Relaxed structures: Im-3m Li(100) on Pnma Cr3C(011)

10 cells of Li(100) on 3 of Cr3C(011), with [02-1] along [01-1]; the film is strained by +2.2% and +0.2% in the plane and −1.6% along its normal. The learned potential PET-MAD placed the film on the substrate, for up to three pairs of terminations. DFT then relaxed up to 6 Å on each side of the interface, with the rest of the substrate held and the rest of the film rigid, and the same atoms of each slab alone.

The interface (48 C, 144 Cr and 70 Li atoms), relaxed in r2SCAN+rVV10:
262
Lattice="0 7.9366 0 -15.561 0 0 0 0 38.4" pbc="T T F"
Cr -15.526 1.558 6.763
Cr -10.339 1.558 6.763
Cr -5.152 1.558 6.763
Cr -13.008 5.528 6.761
Cr -7.821 5.528 6.761
Cr -2.634 5.528 6.761
Cr -12.22 3.245 6.892
Cr -7.033 3.245 6.892
Cr -1.846 3.245 6.892
Cr -11.127 7.207 6.889
Cr -5.94 7.207 6.889
Cr -0.753 7.207 6.889
C -13.616 1.877 7.27
C -8.429 1.877 7.27
C -3.242 1.877 7.27
C -14.917 5.85 7.275
C -9.73 5.85 7.275
C -4.543 5.85 7.275
Cr -14.542 3.74 7.461
Cr -9.355 3.74 7.461
Cr -4.168 3.74 7.461
Cr -13.99 7.717 7.464
Cr -8.803 7.717 7.464
Cr -3.616 7.717 7.464
Cr -12.059 1.048 8.177
Cr -6.872 1.048 8.177
Cr -1.685 1.048 8.177
Cr -11.283 5.015 8.178
Cr -6.096 5.015 8.178
Cr -0.909 5.015 8.178
C -10.998 2.842 8.437
C -5.811 2.842 8.437
C -0.624 2.842 8.437
C -12.346 6.813 8.433
C -7.159 6.813 8.433
C -1.972 6.813 8.433
Cr -14.651 1.55 8.982
Cr -9.464 1.55 8.982
Cr -4.277 1.55 8.982
Cr -13.877 5.518 8.98
Cr -8.69 5.518 8.98
Cr -3.503 5.518 8.98
Cr -12.805 3.322 9.353
Cr -7.618 3.322 9.353
Cr -2.431 3.322 9.353
Cr -10.538 7.29 9.351
Cr -5.351 7.29 9.351
Cr -0.164 7.29 9.351
Cr -15.399 3.816 10.04
Cr -10.212 3.816 10.04
Cr -5.025 3.816 10.04
Cr -13.132 7.783 10.04
Cr -7.945 7.783 10.04
Cr -2.758 7.783 10.04
Cr -11.314 1.677 10.499
Cr -6.127 1.677 10.499
Cr -0.94 1.677 10.499
Cr -12.028 5.644 10.5
Cr -6.841 5.644 10.5
Cr -1.654 5.644 10.5
C -14.899 0.419 10.881
C -9.712 0.419 10.881
C -4.525 0.419 10.881
C -13.629 4.387 10.882
C -8.442 4.387 10.882
C -3.255 4.387 10.882
Cr -13.893 2.171 11.231
Cr -8.706 2.171 11.231
Cr -3.519 2.171 11.231
Cr -14.638 6.136 11.23
Cr -9.451 6.136 11.23
Cr -4.264 6.136 11.23
Cr -12.064 3.604 11.957
Cr -6.877 3.604 11.957
Cr -1.69 3.604 11.957
Cr -11.278 7.572 11.957
Cr -6.091 7.572 11.957
Cr -0.904 7.572 11.957
C -12.314 1.368 12.232
C -7.127 1.368 12.232
C -1.94 1.368 12.232
C -11.028 5.336 12.232
C -5.841 5.336 12.232
C -0.654 5.336 12.232
Cr -13.871 0.09 12.624
Cr -8.684 0.09 12.624
Cr -3.497 0.09 12.624
Cr -14.657 4.058 12.624
Cr -9.47 4.058 12.624
Cr -4.283 4.058 12.624
Cr -10.503 1.935 13.064
Cr -5.316 1.935 13.064
Cr -0.129 1.935 13.064
Cr -12.838 5.903 13.064
Cr -7.651 5.903 13.064
Cr -2.464 5.903 13.064
Cr -13.097 2.418 13.772
Cr -7.91 2.418 13.772
Cr -2.723 2.418 13.772
Cr -15.432 6.386 13.772
Cr -10.245 6.386 13.772
Cr -5.058 6.386 13.772
Cr -12.064 0.294 14.213
Cr -6.877 0.294 14.213
Cr -1.69 0.294 14.213
Cr -11.278 4.263 14.213
Cr -6.091 4.263 14.213
Cr -0.904 4.263 14.213
C -14.907 2.985 14.604
C -9.72 2.985 14.604
C -4.533 2.985 14.604
C -13.621 6.953 14.604
C -8.434 6.953 14.604
C -3.247 6.953 14.604
Cr -14.657 0.749 14.879
Cr -9.47 0.749 14.879
Cr -4.283 0.749 14.879
Cr -13.871 4.717 14.879
Cr -8.684 4.717 14.879
Cr -3.497 4.717 14.879
Cr -11.295 2.163 15.64
Cr -6.105 2.159 15.635
Cr -0.915 2.161 15.636
Cr -12.053 6.124 15.633
Cr -6.863 6.132 15.639
Cr -1.676 6.128 15.636
C -12.319 3.911 15.938
C -7.136 3.908 15.921
C -1.943 3.91 15.935
C -11.022 7.873 15.92
C -5.834 7.879 15.932
C -0.65 7.877 15.933
Cr -13.889 2.636 16.332
Cr -8.72 2.637 16.324
Cr -3.521 2.637 16.326
Cr -14.631 6.604 16.326
Cr -9.441 6.602 16.318
Cr -4.258 6.604 16.327
Cr -12.805 0.495 16.781
Cr -7.62 0.488 16.789
Cr -2.442 0.488 16.779
Cr -10.533 4.447 16.794
Cr -5.35 4.462 16.782
Cr -0.152 4.454 16.784
Cr -15.398 0.979 17.475
Cr -10.197 0.972 17.456
Cr -5.03 0.978 17.486
Cr -13.123 4.944 17.492
Cr -7.957 4.939 17.466
Cr -2.756 4.95 17.477
Cr -6.877 2.785 17.83
Cr -11.283 6.743 17.831
Cr -12.029 2.771 17.885
Cr -1.674 2.77 17.857
Cr -6.113 6.747 17.86
Cr -0.92 6.737 17.855
C -13.586 1.509 18.355
C -8.41 1.509 18.358
C -3.216 1.505 18.36
C -14.939 5.474 18.358
C -9.753 5.47 18.361
C -4.574 5.478 18.352
Cr -4.291 3.27 18.634
Cr -13.875 7.24 18.64
Cr -8.674 7.23 18.646
Cr -3.502 7.224 18.646
Cr -9.493 3.25 18.675
Cr -14.656 3.26 18.657
Cr -1.588 0.615 19.341
Cr -11.952 0.626 19.354
Cr -6.777 0.651 19.373
Cr -11.385 4.604 19.377
Cr -6.21 4.613 19.369
Cr -0.996 4.58 19.354
C -5.833 2.462 19.521
C -12.336 6.424 19.533
C -0.623 2.436 19.601
C -1.973 6.392 19.58
C -7.129 6.476 19.626
C -11.022 2.488 19.724
Cr -8.528 5.045 19.948
Cr -14.762 1.029 19.968
Cr -9.6 1.049 19.969
Cr -4.42 1.055 19.967
Cr -13.749 5.03 19.976
Cr -3.398 4.974 19.964
Cr -12.947 2.739 20.148
Cr -7.751 2.782 20.114
Cr -2.542 2.753 20.137
Cr -5.229 6.716 20.148
Cr -0.05 6.709 20.147
Cr -10.416 6.752 20.113
Li -5.291 3.221 21.326
Li -13.013 7.21 21.346
Li -2.83 7.333 21.253
Li -15.342 3.373 21.369
Li -10.133 3.614 21.422
Li -7.875 7.401 21.372
Li -11.253 1.308 21.911
Li -0.876 0.862 22.018
Li -1.738 4.997 22.024
Li -12.491 4.42 22.43
Li -7.355 4.897 22.386
Li -5.452 0.481 22.559
Li -4.445 5.393 22.579
Li -8.366 1.969 22.696
Li -3.244 2.572 22.667
Li -13.805 1.431 22.79
Li -10.147 6.825 22.792
Li -15 6.06 22.87
Li -2.671 7.571 23.845
Li -0.828 2.745 24.01
Li -9.606 4.577 24.631
Li -6.227 3.165 24.665
Li -12.567 6.646 24.739
Li -11.086 1.706 24.76
Li -7.964 7.82 24.789
Li -13.916 3.524 24.866
Li -0.085 0.098 24.981
Li -1.998 5.019 24.969
Li -5.109 6.477 25.035
Li -3.44 1.799 25.27
Li -13.447 0.9 26.71
Li -5.667 0.9 26.71
Li -8.779 2.488 26.71
Li -0.999 2.488 26.71
Li -11.891 4.075 26.71
Li -4.111 4.075 26.71
Li -15.003 5.662 26.71
Li -7.223 5.662 26.71
Li -10.335 7.249 26.71
Li -2.555 7.249 26.71
Li -8.002 0.108 28.368
Li -0.221 0.108 28.368
Li -11.114 1.695 28.368
Li -3.334 1.695 28.368
Li -14.226 3.282 28.368
Li -6.446 3.282 28.368
Li -9.558 4.87 28.368
Li -1.777 4.87 28.368
Li -12.67 6.457 28.368
Li -4.89 6.457 28.368
Li -13.447 0.906 30.006
Li -5.666 0.906 30.006
Li -8.778 2.493 30.006
Li -0.998 2.493 30.006
Li -11.891 4.08 30.006
Li -4.11 4.08 30.006
Li -15.003 5.668 30.006
Li -7.222 5.668 30.006
Li -10.334 7.255 30.006
Li -2.554 7.255 30.006
Li -8.002 0.112 31.824
Li -0.221 0.112 31.824
Li -11.114 1.699 31.824
Li -3.333 1.699 31.824
Li -14.226 3.287 31.824
Li -6.445 3.287 31.824
Li -9.558 4.874 31.824
Li -1.777 4.874 31.824
Li -12.67 6.461 31.824
Li -4.889 6.461 31.824

The slab of Pnma Cr3C(011) alone (48 C and 144 Cr atoms), relaxed in r2SCAN+rVV10:
192
Lattice="0 7.9366 0 -15.561 0 0 0 0 26.88" pbc="T T F"
Cr -15.526 1.558 6.782
Cr -10.339 1.558 6.782
Cr -5.152 1.558 6.782
Cr -13.008 5.528 6.781
Cr -7.821 5.528 6.781
Cr -2.634 5.528 6.781
Cr -12.22 3.245 6.912
Cr -7.033 3.245 6.912
Cr -1.846 3.245 6.912
Cr -11.127 7.207 6.909
Cr -5.94 7.207 6.909
Cr -0.753 7.207 6.909
C -13.616 1.877 7.29
C -8.429 1.877 7.29
C -3.242 1.877 7.29
C -14.917 5.85 7.295
C -9.73 5.85 7.295
C -4.543 5.85 7.295
Cr -14.542 3.74 7.481
Cr -9.355 3.74 7.481
Cr -4.168 3.74 7.481
Cr -13.99 7.717 7.484
Cr -8.803 7.717 7.484
Cr -3.616 7.717 7.484
Cr -12.059 1.048 8.197
Cr -6.872 1.048 8.197
Cr -1.685 1.048 8.197
Cr -11.283 5.015 8.198
Cr -6.096 5.015 8.198
Cr -0.909 5.015 8.198
C -10.998 2.842 8.457
C -5.811 2.842 8.457
C -0.624 2.842 8.457
C -12.346 6.813 8.453
C -7.159 6.813 8.453
C -1.972 6.813 8.453
Cr -14.651 1.55 9.001
Cr -9.464 1.55 9.001
Cr -4.277 1.55 9.001
Cr -13.877 5.518 9
Cr -8.69 5.518 9
Cr -3.503 5.518 9
Cr -12.805 3.322 9.372
Cr -7.618 3.322 9.372
Cr -2.431 3.322 9.372
Cr -10.538 7.29 9.371
Cr -5.351 7.29 9.371
Cr -0.164 7.29 9.371
Cr -15.399 3.816 10.06
Cr -10.212 3.816 10.06
Cr -5.025 3.816 10.06
Cr -13.132 7.783 10.06
Cr -7.945 7.783 10.06
Cr -2.758 7.783 10.06
Cr -11.314 1.677 10.518
Cr -6.127 1.677 10.518
Cr -0.94 1.677 10.518
Cr -12.028 5.644 10.52
Cr -6.841 5.644 10.52
Cr -1.654 5.644 10.52
C -14.899 0.419 10.901
C -9.712 0.419 10.901
C -4.525 0.419 10.901
C -13.629 4.387 10.902
C -8.442 4.387 10.902
C -3.255 4.387 10.902
Cr -14.638 6.136 11.25
Cr -9.451 6.136 11.25
Cr -4.264 6.136 11.25
Cr -13.893 2.171 11.251
Cr -8.706 2.171 11.251
Cr -3.519 2.171 11.251
Cr -12.064 3.604 11.977
Cr -6.877 3.604 11.977
Cr -1.69 3.604 11.977
Cr -11.278 7.572 11.977
Cr -6.091 7.572 11.977
Cr -0.904 7.572 11.977
C -12.314 1.368 12.252
C -7.127 1.368 12.252
C -1.94 1.368 12.252
C -11.028 5.336 12.252
C -5.841 5.336 12.252
C -0.654 5.336 12.252
Cr -13.871 0.09 12.643
Cr -8.684 0.09 12.643
Cr -3.497 0.09 12.643
Cr -14.657 4.058 12.643
Cr -9.47 4.058 12.643
Cr -4.283 4.058 12.643
Cr -10.503 1.935 13.084
Cr -5.316 1.935 13.084
Cr -0.129 1.935 13.084
Cr -12.838 5.903 13.084
Cr -7.651 5.903 13.084
Cr -2.464 5.903 13.084
Cr -13.097 2.418 13.792
Cr -7.91 2.418 13.792
Cr -2.723 2.418 13.792
Cr -15.432 6.386 13.792
Cr -10.245 6.386 13.792
Cr -5.058 6.386 13.792
Cr -12.064 0.294 14.233
Cr -6.877 0.294 14.233
Cr -1.69 0.294 14.233
Cr -11.278 4.263 14.233
Cr -6.091 4.263 14.233
Cr -0.904 4.263 14.233
C -14.907 2.985 14.624
C -9.72 2.985 14.624
C -4.533 2.985 14.624
C -13.621 6.953 14.624
C -8.434 6.953 14.624
C -3.247 6.953 14.624
Cr -14.657 0.749 14.899
Cr -9.47 0.749 14.899
Cr -4.283 0.749 14.899
Cr -13.871 4.717 14.899
Cr -8.684 4.717 14.899
Cr -3.497 4.717 14.899
Cr -11.287 2.163 15.657
Cr -6.1 2.163 15.657
Cr -0.913 2.163 15.657
Cr -12.055 6.131 15.657
Cr -6.868 6.131 15.657
Cr -1.681 6.131 15.657
C -12.312 3.912 15.955
C -7.125 3.912 15.955
C -1.938 3.912 15.955
C -11.029 7.88 15.955
C -5.842 7.88 15.955
C -0.655 7.88 15.954
Cr -13.898 2.64 16.348
Cr -8.711 2.64 16.348
Cr -3.524 2.64 16.348
Cr -14.63 6.608 16.348
Cr -9.443 6.608 16.348
Cr -4.256 6.609 16.348
Cr -12.804 0.511 16.823
Cr -7.617 0.511 16.823
Cr -2.43 0.511 16.823
Cr -10.538 4.48 16.824
Cr -5.351 4.48 16.824
Cr -0.164 4.48 16.824
Cr -15.4 0.976 17.498
Cr -10.213 0.976 17.498
Cr -5.026 0.976 17.498
Cr -13.129 4.944 17.5
Cr -7.942 4.944 17.5
Cr -2.755 4.944 17.499
Cr -12.053 2.778 17.879
Cr -6.865 2.777 17.879
Cr -1.678 2.777 17.879
Cr -11.289 6.745 17.88
Cr -6.102 6.745 17.88
Cr -0.915 6.745 17.88
C -13.598 1.509 18.396
C -8.411 1.509 18.397
C -3.224 1.509 18.397
C -14.929 5.478 18.398
C -9.742 5.477 18.398
C -4.555 5.478 18.398
Cr -14.695 3.275 18.675
Cr -9.507 3.275 18.674
Cr -4.321 3.275 18.674
Cr -13.834 7.244 18.674
Cr -8.648 7.244 18.674
Cr -3.46 7.244 18.674
Cr -11.961 0.627 19.416
Cr -6.774 0.627 19.416
Cr -1.586 0.628 19.416
Cr -11.38 4.595 19.416
Cr -6.192 4.595 19.416
Cr -1.006 4.596 19.416
C -11.018 2.505 19.683
C -5.831 2.505 19.683
C -0.645 2.507 19.685
C -12.325 6.472 19.683
C -7.138 6.472 19.682
C -1.95 6.474 19.684
Cr -14.807 1.114 19.968
Cr -9.619 1.113 19.968
Cr -4.432 1.112 19.968
Cr -13.724 5.081 19.969
Cr -8.537 5.081 19.97
Cr -3.349 5.082 19.969
Cr -12.929 2.751 20.068
Cr -7.742 2.751 20.068
Cr -2.556 2.752 20.068
Cr -10.413 6.718 20.067
Cr -5.227 6.717 20.067
Cr -0.039 6.718 20.067

The strained slab of Im-3m Li(100) alone (70 Li atoms), relaxed in r2SCAN+rVV10:
70
Lattice="0 7.9366 0 -15.561 0 0 0 0 24" pbc="T T F"
Li -8.004 0.057 6.884
Li -0.224 0.057 6.884
Li -11.116 1.645 6.884
Li -3.336 1.645 6.884
Li -14.229 3.232 6.884
Li -6.448 3.232 6.884
Li -9.56 4.819 6.884
Li -1.78 4.819 6.884
Li -12.672 6.407 6.884
Li -4.892 6.407 6.884
Li -13.45 0.851 8.703
Li -5.669 0.851 8.703
Li -8.781 2.438 8.703
Li -1.001 2.438 8.703
Li -11.893 4.025 8.703
Li -4.113 4.025 8.703
Li -15.006 5.613 8.703
Li -7.225 5.613 8.703
Li -10.337 7.2 8.703
Li -2.557 7.2 8.703
Li -8.003 0.054 10.342
Li -0.223 0.054 10.342
Li -11.116 1.641 10.342
Li -3.335 1.641 10.342
Li -14.228 3.228 10.342
Li -6.447 3.228 10.342
Li -9.559 4.816 10.342
Li -1.779 4.816 10.342
Li -12.672 6.403 10.342
Li -4.891 6.403 10.342
Li -13.45 0.845 12.002
Li -5.669 0.845 12.002
Li -8.781 2.433 12.002
Li -1.001 2.433 12.002
Li -11.893 4.02 12.002
Li -4.113 4.02 12.002
Li -15.006 5.607 12.002
Li -7.225 5.607 12.002
Li -10.337 7.195 12.002
Li -2.557 7.195 12.002
Li -8.004 0.053 13.66
Li -0.224 0.053 13.66
Li -11.116 1.64 13.66
Li -3.336 1.64 13.66
Li -14.228 3.228 13.66
Li -6.448 3.228 13.66
Li -9.56 4.815 13.66
Li -1.78 4.815 13.66
Li -12.672 6.402 13.66
Li -4.892 6.402 13.66
Li -13.449 0.851 15.298
Li -5.668 0.851 15.298
Li -8.781 2.438 15.298
Li -1 2.438 15.298
Li -11.893 4.026 15.298
Li -4.112 4.026 15.298
Li -15.005 5.613 15.298
Li -7.225 5.613 15.298
Li -10.337 7.2 15.298
Li -2.556 7.2 15.298
Li -8.004 0.057 17.116
Li -0.223 0.057 17.116
Li -11.116 1.645 17.116
Li -3.336 1.645 17.116
Li -14.228 3.232 17.116
Li -6.448 3.232 17.116
Li -9.56 4.819 17.116
Li -1.779 4.819 17.116
Li -12.672 6.407 17.116
Li -4.892 6.407 17.116

The interface (48 C, 144 Cr and 70 Li atoms), relaxed in r2SCAN+rVV10:
262
Lattice="0 7.9366 0 -15.561 0 0 0 0 38.4" pbc="T T F"
Cr -11.213 2.363 6.778
Cr -6.026 2.363 6.778
Cr -0.839 2.363 6.778
Cr -12.139 6.332 6.778
Cr -6.952 6.332 6.778
Cr -1.765 6.332 6.778
C -11.126 0.09 7.014
C -5.939 0.09 7.014
C -0.752 0.09 7.014
C -12.219 4.061 7.02
C -7.032 4.061 7.02
C -1.845 4.061 7.02
Cr -13.878 3.016 7.373
Cr -8.691 3.016 7.373
Cr -3.504 3.016 7.373
Cr -14.662 6.975 7.366
Cr -9.475 6.975 7.366
Cr -4.288 6.975 7.366
Cr -12.813 0.778 7.746
Cr -7.626 0.778 7.746
Cr -2.439 0.778 7.746
Cr -10.529 4.748 7.75
Cr -5.342 4.748 7.75
Cr -0.155 4.748 7.75
Cr -15.425 1.275 8.354
Cr -10.238 1.275 8.354
Cr -5.051 1.275 8.354
Cr -13.105 5.248 8.359
Cr -7.918 5.248 8.359
Cr -2.731 5.248 8.359
Cr -12.022 3.076 8.886
Cr -6.835 3.076 8.886
Cr -1.648 3.076 8.886
Cr -11.317 7.048 8.886
Cr -6.13 7.048 8.886
Cr -0.943 7.048 8.886
C -13.643 1.834 9.242
C -8.456 1.834 9.242
C -3.269 1.834 9.242
C -14.885 5.804 9.246
C -9.698 5.804 9.246
C -4.511 5.804 9.246
Cr -14.643 3.584 9.577
Cr -9.456 3.584 9.577
Cr -4.269 3.584 9.577
Cr -13.886 7.557 9.577
Cr -8.699 7.557 9.577
Cr -3.512 7.557 9.577
Cr -12.043 1.052 10.316
Cr -6.856 1.052 10.316
Cr -1.669 1.052 10.316
Cr -11.299 5.019 10.313
Cr -6.112 5.019 10.313
Cr -0.925 5.019 10.313
C -11.038 2.811 10.649
C -5.851 2.811 10.649
C -0.664 2.811 10.649
C -12.301 6.778 10.648
C -7.114 6.778 10.648
C -1.927 6.778 10.648
Cr -14.631 1.551 10.998
Cr -9.444 1.551 10.998
Cr -4.257 1.551 10.998
Cr -13.897 5.519 11.002
Cr -8.71 5.519 11.002
Cr -3.523 5.519 11.002
Cr -12.819 3.394 11.466
Cr -7.633 3.394 11.466
Cr -2.446 3.394 11.466
Cr -10.522 7.363 11.466
Cr -5.335 7.363 11.466
Cr -0.148 7.363 11.466
Cr -15.432 3.868 12.161
Cr -10.245 3.868 12.161
Cr -5.058 3.868 12.161
Cr -13.097 7.837 12.161
Cr -7.91 7.837 12.161
Cr -2.723 7.837 12.161
Cr -11.278 1.745 12.601
Cr -6.091 1.745 12.601
Cr -0.904 1.745 12.601
Cr -12.064 5.713 12.601
Cr -6.877 5.713 12.601
Cr -1.69 5.713 12.601
C -14.907 0.467 12.993
C -9.72 0.467 12.993
C -4.533 0.467 12.993
C -13.621 4.436 12.993
C -8.434 4.436 12.993
C -3.247 4.436 12.993
Cr -13.871 2.2 13.268
Cr -8.684 2.2 13.268
Cr -3.497 2.2 13.268
Cr -14.657 6.168 13.268
Cr -9.47 6.168 13.268
Cr -4.283 6.168 13.268
Cr -12.064 3.604 14.039
Cr -6.877 3.604 14.039
Cr -1.69 3.604 14.039
Cr -11.278 7.572 14.039
Cr -6.091 7.572 14.039
Cr -0.904 7.572 14.039
C -12.314 1.368 14.314
C -7.127 1.368 14.314
C -1.94 1.368 14.314
C -11.028 5.336 14.314
C -5.841 5.336 14.314
C -0.654 5.336 14.314
Cr -13.871 0.09 14.706
Cr -8.684 0.09 14.706
Cr -3.497 0.09 14.706
Cr -14.657 4.058 14.706
Cr -9.47 4.058 14.706
Cr -4.283 4.058 14.706
Cr -10.503 1.935 15.146
Cr -5.316 1.935 15.146
Cr -0.129 1.935 15.146
Cr -12.838 5.903 15.146
Cr -7.651 5.903 15.146
Cr -2.464 5.903 15.146
Cr -13.086 2.418 15.864
Cr -7.904 2.416 15.864
Cr -2.714 2.421 15.863
Cr -15.441 6.387 15.864
Cr -10.251 6.385 15.865
Cr -5.066 6.384 15.868
Cr -12.065 0.304 16.311
Cr -6.894 0.297 16.31
Cr -1.686 0.301 16.278
Cr -11.267 4.265 16.306
Cr -6.086 4.278 16.318
Cr -0.902 4.279 16.306
C -14.904 2.992 16.665
C -9.71 2.985 16.686
C -4.527 2.993 16.673
C -8.444 6.949 16.683
C -13.623 6.957 16.666
C -3.25 6.967 16.678
Cr -4.301 0.77 16.937
Cr -14.661 0.764 16.955
Cr -9.47 0.767 16.976
Cr -13.867 4.73 16.961
Cr -8.677 4.733 16.98
Cr -3.499 4.741 16.968
Cr -6.096 2.187 17.743
Cr -0.912 2.185 17.729
Cr -1.696 6.149 17.748
Cr -12.056 6.152 17.748
Cr -11.28 2.17 17.753
Cr -6.877 6.148 17.772
C -12.294 3.936 18.026
C -1.923 3.93 18.045
C -5.867 7.9 18.028
C -0.678 7.908 18.017
C -7.097 3.95 18.059
C -11.059 7.904 18.056
Cr -13.89 2.665 18.397
Cr -8.685 2.682 18.425
Cr -3.512 2.682 18.403
Cr -14.642 6.634 18.385
Cr -9.464 6.644 18.416
Cr -4.275 6.633 18.402
Cr -2.519 0.53 18.78
Cr -12.866 0.506 18.935
Cr -7.659 0.524 18.93
Cr -10.498 4.486 18.921
Cr -0.122 4.487 18.916
Cr -5.295 4.501 18.954
Cr -15.432 1.045 19.541
Cr -5.024 1.046 19.524
Cr -13.117 5.023 19.539
Cr -10.219 1.03 19.565
Cr -7.935 5.01 19.588
Cr -2.734 4.977 19.567
Cr -1.638 2.776 19.943
Cr -12.105 2.876 19.922
Cr -0.882 6.87 19.922
Cr -6.843 2.886 19.956
Cr -11.277 6.842 19.984
Cr -6.019 6.904 19.995
C -3.278 1.629 20.318
C -13.686 1.652 20.349
C -14.875 5.628 20.325
C -9.707 5.614 20.347
C -4.449 5.663 20.344
C -8.466 1.643 20.381
Cr -14.754 3.334 20.537
Cr -9.606 3.26 20.541
Cr -8.552 7.258 20.538
Cr -3.204 7.26 20.5
Cr -4.381 3.274 20.583
Cr -13.753 7.256 20.569
Li -12.065 0.942 21.603
Li -6.884 0.984 21.595
Li -11.357 4.74 21.601
Li -6.088 4.959 21.6
Li -1.017 4.962 21.61
Li -4.431 0.886 22.093
Li -14.86 1.399 22.15
Li -13.922 5.293 22.195
Li -8.86 5.459 22.304
Li -9.53 1.147 22.433
Li -2.247 2.379 22.398
Li -3.584 5.488 22.477
Li -1.349 7.701 22.516
Li -7.682 3.219 22.654
Li -11.309 6.761 23.028
Li -12.684 2.889 23.131
Li -6.558 7.054 23.212
Li -5.073 2.982 23.489
Li -0.007 3.802 23.744
Li -13.967 7.415 23.753
Li -10.134 3.601 24.502
Li -3.916 0.193 24.792
Li -8.877 6.75 24.926
Li -7.225 1.623 24.997
Li -2.635 3.514 25.038
Li -0.982 6.454 25
Li -11.738 0.635 25.078
Li -13.217 4.997 25.12
Li -5.774 5.083 25.1
Li -15.024 1.674 25.189
Li -9.528 1.067 26.749
Li -1.748 1.067 26.749
Li -12.641 2.654 26.749
Li -4.86 2.654 26.749
Li -7.972 4.242 26.749
Li -0.192 4.242 26.749
Li -11.084 5.829 26.749
Li -3.304 5.829 26.749
Li -14.197 7.416 26.749
Li -6.416 7.416 26.749
Li -11.863 0.275 28.407
Li -4.083 0.275 28.407
Li -14.976 1.862 28.407
Li -7.195 1.862 28.407
Li -10.307 3.449 28.407
Li -2.527 3.449 28.407
Li -13.42 5.037 28.407
Li -5.639 5.037 28.407
Li -8.751 6.624 28.407
Li -0.971 6.624 28.407
Li -9.528 1.072 30.045
Li -1.747 1.072 30.045
Li -12.64 2.66 30.045
Li -4.86 2.66 30.045
Li -7.972 4.247 30.045
Li -0.191 4.247 30.045
Li -11.084 5.834 30.045
Li -3.303 5.834 30.045
Li -14.196 7.422 30.045
Li -6.416 7.422 30.045
Li -11.863 0.279 31.863
Li -4.083 0.279 31.863
Li -14.975 1.866 31.863
Li -7.195 1.866 31.863
Li -10.307 3.454 31.863
Li -2.527 3.454 31.863
Li -13.419 5.041 31.863
Li -5.639 5.041 31.863
Li -8.751 6.628 31.863
Li -0.971 6.628 31.863
